Relaxed crystal structures

Ti3NbP5 (P-62m), relaxed in r2SCAN+rVV10:
{"group": "P-62m", "cell": {"a": 7.087, "c": 3.255}, "sites": [["Ti", "3f", 0.3986, 0, 0], ["Nb", "1b", 0, 0, 0.5], ["P", "2d", "1/3", "2/3", 0.5], ["P", "3f", 0.7378, 0, 0]]}

Ti3NbP5 (R3m), relaxed in r2SCAN+rVV10:
{"group": "R3m", "cell": {"a": 3.502, "c": 41.527}, "sites": [["P", "3a", 0, 0, 0], ["Ti", "3a", 0, 0, 0.3672], ["P", "3a", 0, 0, 0.7368], ["Ti", "3a", 0, 0, 0.4391], ["P", "3a", 0, 0, 0.1403], ["Nb", "3a", 0, 0, 0.8438], ["P", "3a", 0, 0, 0.2129], ["Ti", "3a", 0, 0, 0.5804], ["P", "3a", 0, 0, 0.9485]]}

Ti3NbP5 (P21/m), relaxed in r2SCAN+rVV10:
{"group": "P2_1/m", "cell": {"a": 6.028, "b": 3.401, "c": 13.919, "beta": 103.25}, "sites": [["Nb", "2e", 0.8006, 0.25, 0.1118], ["Ti", "2e", 0.3286, 0.25, 0.1865], ["Ti", "2e", 0.4349, 0.75, 0.3765], ["Ti", "2e", 0.9484, 0.75, 0.3989], ["P", "2e", 0.1352, 0.25, 0.0178], ["P", "2e", 0.4593, 0.75, 0.0804], ["P", "2e", 0.0706, 0.75, 0.2359], ["P", "2e", 0.6768, 0.25, 0.3069], ["P", "2e", 0.247, 0.25, 0.465]]}

Ti3NbP5 (C2/c), relaxed in r2SCAN+rVV10:
{"group": "C2/c", "cell": {"a": 17.364, "b": 6.015, "c": 11.637, "beta": 89.92}, "sites": [["Nb", "8f", -0.003, 0.3343, 0.1165], ["Ti", "8f", 0.2023, 0.3279, 0.1189], ["Ti", "8f", 0.3027, 0.836, 0.1196], ["Ti", "8f", 0.4004, 0.3286, 0.1186], ["P", "4a", 0, 0, 0], ["P", "8f", 0.1029, 0.5158, 0.0107], ["P", "8f", 0.1968, -0.0061, 0.0045], ["P", "4e", 0, 0.6691, 0.25], ["P", "8f", 0.1014, 0.1518, 0.249], ["P", "8f", 0.1987, 0.6647, 0.2498]]}

Ti3NbP5 (P3m1), relaxed in r2SCAN+rVV10:
{"group": "P3m1", "cell": {"a": 3.454, "c": 108.773}, "sites": [["P", "1a", 0, 0, 0], ["Nb", "1b", "1/3", "2/3", 0.0135], ["P", "1a", 0, 0, 0.0286], ["Nb", "1b", "1/3", "2/3", 0.0433], ["P", "1a", 0, 0, 0.0582], ["Nb", "1b", "1/3", "2/3", 0.0731], ["P", "1a", 0, 0, 0.0875], ["Nb", "1b", "1/3", "2/3", 0.1029], ["P", "1a", 0, 0, 0.1162], ["Ti", "1c", "2/3", "1/3", 0.1289], ["P", "1b", "1/3", "2/3", 0.1432], ["Ti", "1c", "2/3", "1/3", 0.1578], ["P", "1a", 0, 0, 0.1702], ["Ti", "1b", "1/3", "2/3", 0.1828], ["P", "1c", "2/3", "1/3", 0.1972], ["Ti", "1b", "1/3", "2/3", 0.2116], ["P", "1a", 0, 0, 0.2242], ["Ti", "1c", "2/3", "1/3", 0.2368], ["P", "1b", "1/3", "2/3", 0.2512], ["Ti", "1c", "2/3", "1/3", 0.2656], ["P", "1a", 0, 0, 0.2782], ["Ti", "1b", "1/3", "2/3", 0.2908], ["P", "1c", "2/3", "1/3", 0.3052], ["Ti", "1b", "1/3", "2/3", 0.3196], ["P", "1a", 0, 0, 0.3322], ["Ti", "1c", "2/3", "1/3", 0.3448], ["P", "1b", "1/3", "2/3", 0.3592], ["Ti", "1c", "2/3", "1/3", 0.3736], ["P", "1a", 0, 0, 0.3862], ["Ti", "1b", "1/3", "2/3", 0.3988], ["P", "1c", "2/3", "1/3", 0.4132], ["Ti", "1b", "1/3", "2/3", 0.4276], ["P", "1a", 0, 0, 0.4402], ["Ti", "1c", "2/3", "1/3", 0.4528], ["P", "1b", "1/3", "2/3", 0.4672], ["Ti", "1c", "2/3", "1/3", 0.4816], ["P", "1a", 0, 0, 0.4942], ["Ti", "1b", "1/3", "2/3", 0.5068], ["P", "1c", "2/3", "1/3", 0.5212], ["Ti", "1b", "1/3", "2/3", 0.5357], ["P", "1a", 0, 0, 0.5483], ["Ti", "1c", "2/3", "1/3", 0.5608], ["P", "1b", "1/3", "2/3", 0.5753], ["Ti", "1c", "2/3", "1/3", 0.5897], ["P", "1a", 0, 0, 0.6023], ["Ti", "1b", "1/3", "2/3", 0.6149], ["P", "1c", "2/3", "1/3", 0.6293], ["Ti", "1b", "1/3", "2/3", 0.6437], ["P", "1a", 0, 0, 0.6563], ["Ti", "1c", "2/3", "1/3", 0.6689], ["P", "1b", "1/3", "2/3", 0.6833], ["Ti", "1c", "2/3", "1/3", 0.6977], ["P", "1a", 0, 0, 0.7102], ["Ti", "1b", "1/3", "2/3", 0.7227], ["P", "1c", "2/3", "1/3", 0.7373], ["Ti", "1b", "1/3", "2/3", 0.7515], ["P", "1a", 0, 0, 0.7642], ["Nb", "1c", "2/3", "1/3", 0.7775], ["P", "1a", 0, 0, 0.793], ["Nb", "1c", "2/3", "1/3", 0.8073], ["P", "1a", 0, 0, 0.8223], ["Nb", "1c", "2/3", "1/3", 0.8372], ["P", "1a", 0, 0, 0.8518], ["Nb", "1c", "2/3", "1/3", 0.8673], ["P", "1a", 0, 0, 0.8811], ["P", "1b", "1/3", "2/3", 0.9005], ["P", "1c", "2/3", "1/3", 0.9112], ["P", "1a", 0, 0, 0.9291], ["P", "1b", "1/3", "2/3", 0.9399], ["P", "1c", "2/3", "1/3", 0.9567], ["P", "1b", "1/3", "2/3", 0.9694], ["P", "1a", 0, 0, 0.9803]]}

Ti3NbP5 (P21/m), relaxed in r2SCAN+rVV10:
{"group": "P2_1/m", "cell": {"a": 6.053, "b": 3.408, "c": 53.388, "beta": 91.6}, "sites": [["P", "2e", 0.1232, 0.25, 0.0063], ["Ti", "2e", 0.7393, 0.25, 0.0255], ["P", "2e", 0.4139, 0.75, 0.0216], ["Ti", "2e", 0.2465, 0.25, 0.052], ["P", "2e", 0.9217, 0.75, 0.0558], ["P", "2e", 0.6403, 0.25, 0.0711], ["P", "2e", 0.3989, 0.75, 0.0838], ["Ti", "2e", 0.7995, 0.75, 0.1019], ["P", "2e", 0.1237, 0.25, 0.1014], ["Ti", "2e", 0.3277, 0.75, 0.1301], ["P", "2e", 0.6359, 0.25, 0.1313], ["P", "2e", 0.1635, 0.25, 0.1615], ["P", "2e", 0.6546, 0.75, 0.1638], ["Nb", "2e", 0.8515, 0.25, 0.1916], ["Nb", "2e", 0.3371, 0.75, 0.1916], ["P", "2e", 0.1827, 0.25, 0.2217], ["P", "2e", 0.6818, 0.75, 0.2209], ["Nb", "2e", 0.8554, 0.25, 0.2524], ["Nb", "2e", 0.3593, 0.75, 0.2526], ["P", "2e", 0.1952, 0.25, 0.2797], ["P", "2e", 0.6959, 0.75, 0.2797], ["Ti", "2e", 0.5332, 0.25, 0.3057], ["Ti", "2e", 0.0333, 0.75, 0.3056], ["P", "2e", 0.8718, 0.25, 0.3347], ["P", "2e", 0.3717, 0.75, 0.3347], ["Ti", "2e", 0.5476, 0.25, 0.3644], ["Ti", "2e", 0.0476, 0.75, 0.3644], ["P", "2e", 0.2228, 0.25, 0.3899], ["P", "2e", 0.7227, 0.75, 0.3899], ["Ti", "2e", 0.8977, 0.25, 0.4155], ["Ti", "2e", 0.398, 0.75, 0.4155], ["P", "2e", 0.5737, 0.25, 0.4449], ["P", "2e", 0.0737, 0.75, 0.4449], ["Ti", "2e", 0.9125, 0.25, 0.4743], ["Ti", "2e", 0.4123, 0.75, 0.4743], ["P", "2e", 0.25, 0.25, 0.5]]}

Ti3NbP5 (P21/m), relaxed in r2SCAN+rVV10:
{"group": "P2_1/m", "cell": {"a": 8.607, "b": 3.435, "c": 19.132, "beta": 85.52}, "sites": [["P", "2e", 0.8706, 0.75, 0.0107], ["P", "2e", 0.3774, 0.25, 0.0108], ["Nb", "2e", 0.9462, 0.25, 0.1027], ["Nb", "2e", 0.4445, 0.75, 0.1043], ["P", "2e", 0.1606, 0.75, 0.116], ["P", "2e", 0.6514, 0.25, 0.1308], ["Ti", "2e", 0.1876, 0.25, 0.2161], ["Ti", "2e", 0.6862, 0.75, 0.2209], ["P", "2e", 0.971, 0.75, 0.2068], ["P", "2e", 0.3934, 0.75, 0.2398], ["Ti", "2e", 0.9105, 0.75, 0.3334], ["Ti", "2e", 0.4111, 0.25, 0.334], ["P", "2e", 0.7053, 0.25, 0.3158], ["P", "2e", 0.1179, 0.25, 0.3485], ["Ti", "2e", 0.6356, 0.25, 0.4449], ["Ti", "2e", 0.1379, 0.75, 0.4434], ["P", "2e", 0.4315, 0.75, 0.4263], ["P", "2e", 0.8424, 0.75, 0.4628]]}

Ti3NbP5 (P21/m), relaxed in r2SCAN+rVV10:
{"group": "P2_1/m", "cell": {"a": 8.629, "b": 3.414, "c": 38.528, "beta": 86.99}, "sites": [["P", "2e", 0.1096, 0.75, 0.0169], ["P", "2e", 0.6091, 0.25, 0.0166], ["Nb", "2e", 0.3183, 0.25, 0.0342], ["Nb", "2e", 0.8181, 0.75, 0.0341], ["P", "2e", 0.8994, 0.25, 0.0801], ["P", "2e", 0.3975, 0.75, 0.0809], ["P", "2e", 0.6442, 0.75, 0.09], ["P", "2e", 0.1487, 0.25, 0.0908], ["Nb", "2e", 0.7235, 0.25, 0.1366], ["Nb", "2e", 0.2217, 0.75, 0.1374], ["P", "2e", 0.9381, 0.75, 0.1431], ["P", "2e", 0.4298, 0.25, 0.1504], ["Ti", "2e", 0.9701, 0.25, 0.1929], ["Ti", "2e", 0.4691, 0.75, 0.1954], ["P", "2e", 0.7528, 0.75, 0.1882], ["P", "2e", 0.1779, 0.75, 0.2045], ["Ti", "2e", 0.7011, 0.75, 0.2511], ["Ti", "2e", 0.2015, 0.25, 0.2515], ["P", "2e", 0.4943, 0.25, 0.2425], ["P", "2e", 0.91, 0.25, 0.2585], ["Ti", "2e", 0.4334, 0.25, 0.3066], ["Ti", "2e", 0.9353, 0.75, 0.3057], ["P", "2e", 0.2275, 0.75, 0.2976], ["P", "2e", 0.6414, 0.75, 0.3151], ["Ti", "2e", 0.1678, 0.75, 0.3617], ["Ti", "2e", 0.6677, 0.25, 0.3615], ["P", "2e", 0.9604, 0.25, 0.3524], ["P", "2e", 0.3747, 0.25, 0.3706], ["Ti", "2e", 0.9006, 0.25, 0.417], ["Ti", "2e", 0.4006, 0.75, 0.4169], ["P", "2e", 0.6937, 0.75, 0.408], ["P", "2e", 0.1076, 0.75, 0.4258], ["Ti", "2e", 0.6334, 0.75, 0.4723], ["Ti", "2e", 0.1333, 0.25, 0.4723], ["P", "2e", 0.4263, 0.25, 0.4634], ["P", "2e", 0.8405, 0.25, 0.4812]]}

Ti3NbP5 (C2/m), relaxed in r2SCAN+rVV10:
{"group": "C2/m", "cell": {"a": 21.467, "b": 3.47, "c": 8.457, "beta": 105.77}, "sites": [["P", "4i", 0.011, 0, 0.1381], ["Ti", "4i", 0.0934, 0, 0.7596], ["Nb", "4i", 0.5987, 0, 0.2612], ["P", "4i", 0.5766, 0, 0.5473], ["P", "4i", 0.6136, 0, -0.0161], ["Ti", "4i", 0.6968, 0, 0.5918], ["Ti", "4i", 0.1978, 0, 0.0916], ["P", "4i", 0.1841, 0, 0.3727], ["P", "4i", 0.214, 0, 0.8103]]}

Ti3NbP5 (P-3m1), relaxed in r2SCAN+rVV10:
{"group": "P-3m1", "cell": {"a": 3.454, "c": 108.667}, "sites": [["P", "1a", 0, 0, 0], ["P", "2d", "1/3", "2/3", 0.0126], ["P", "2d", "2/3", "1/3", 0.0263], ["P", "2c", 0, 0, 0.0374], ["P", "2c", 0, 0, 0.0572], ["Ti", "2d", "1/3", "2/3", 0.0701], ["P", "2d", "2/3", "1/3", 0.0847], ["Nb", "2d", "1/3", "2/3", 0.0992], ["P", "2d", "2/3", "1/3", 0.1137], ["Ti", "2d", "1/3", "2/3", 0.1284], ["P", "2c", 0, 0, 0.1409], ["Ti", "2d", "2/3", "1/3", 0.1536], ["P", "2d", "1/3", "2/3", 0.168], ["Ti", "2d", "2/3", "1/3", 0.1824], ["P", "2c", 0, 0, 0.1951], ["Ti", "2d", "1/3", "2/3", 0.2076], ["P", "2d", "2/3", "1/3", 0.2224], ["Nb", "2d", "1/3", "2/3", 0.2368], ["P", "2d", "2/3", "1/3", 0.2514], ["Ti", "2d", "1/3", "2/3", 0.2661], ["P", "2c", 0, 0, 0.2787], ["Ti", "2d", "2/3", "1/3", 0.2912], ["P", "2d", "1/3", "2/3", 0.306], ["Nb", "2d", "2/3", "1/3", 0.3205], ["P", "2d", "1/3", "2/3", 0.335], ["Ti", "2d", "2/3", "1/3", 0.3498], ["P", "2c", 0, 0, 0.3623], ["Ti", "2d", "1/3", "2/3", 0.3749], ["P", "2d", "2/3", "1/3", 0.3893], ["Ti", "2d", "1/3", "2/3", 0.4037], ["P", "2c", 0, 0, 0.4164], ["Ti", "2d", "2/3", "1/3", 0.4289], ["P", "2d", "1/3", "2/3", 0.4437], ["Nb", "2d", "2/3", "1/3", 0.4582], ["P", "2d", "1/3", "2/3", 0.4727], ["Ti", "2d", "2/3", "1/3", 0.4874], ["P", "1b", 0, 0, 0.5]]}

Ti3NbP5 (Pmmn), relaxed in r2SCAN+rVV10:
{"group": "Pmmn", "origin": 2, "cell": {"a": 3.34, "b": 3.327, "c": 24.556}, "sites": [["Ti", "2a", 0.25, 0.25, 0.078], ["Ti", "2a", 0.25, 0.25, 0.688], ["Ti", "2b", 0.25, 0.75, 0.8036], ["Nb", "2b", 0.25, 0.75, 0.426], ["P", "2a", 0.25, 0.25, 0.3486], ["P", "2a", 0.25, 0.25, 0.8794], ["P", "2b", 0.25, 0.75, 0.2353], ["P", "2b", 0.25, 0.75, 0.534], ["P", "2b", 0.25, 0.75, 1]]}
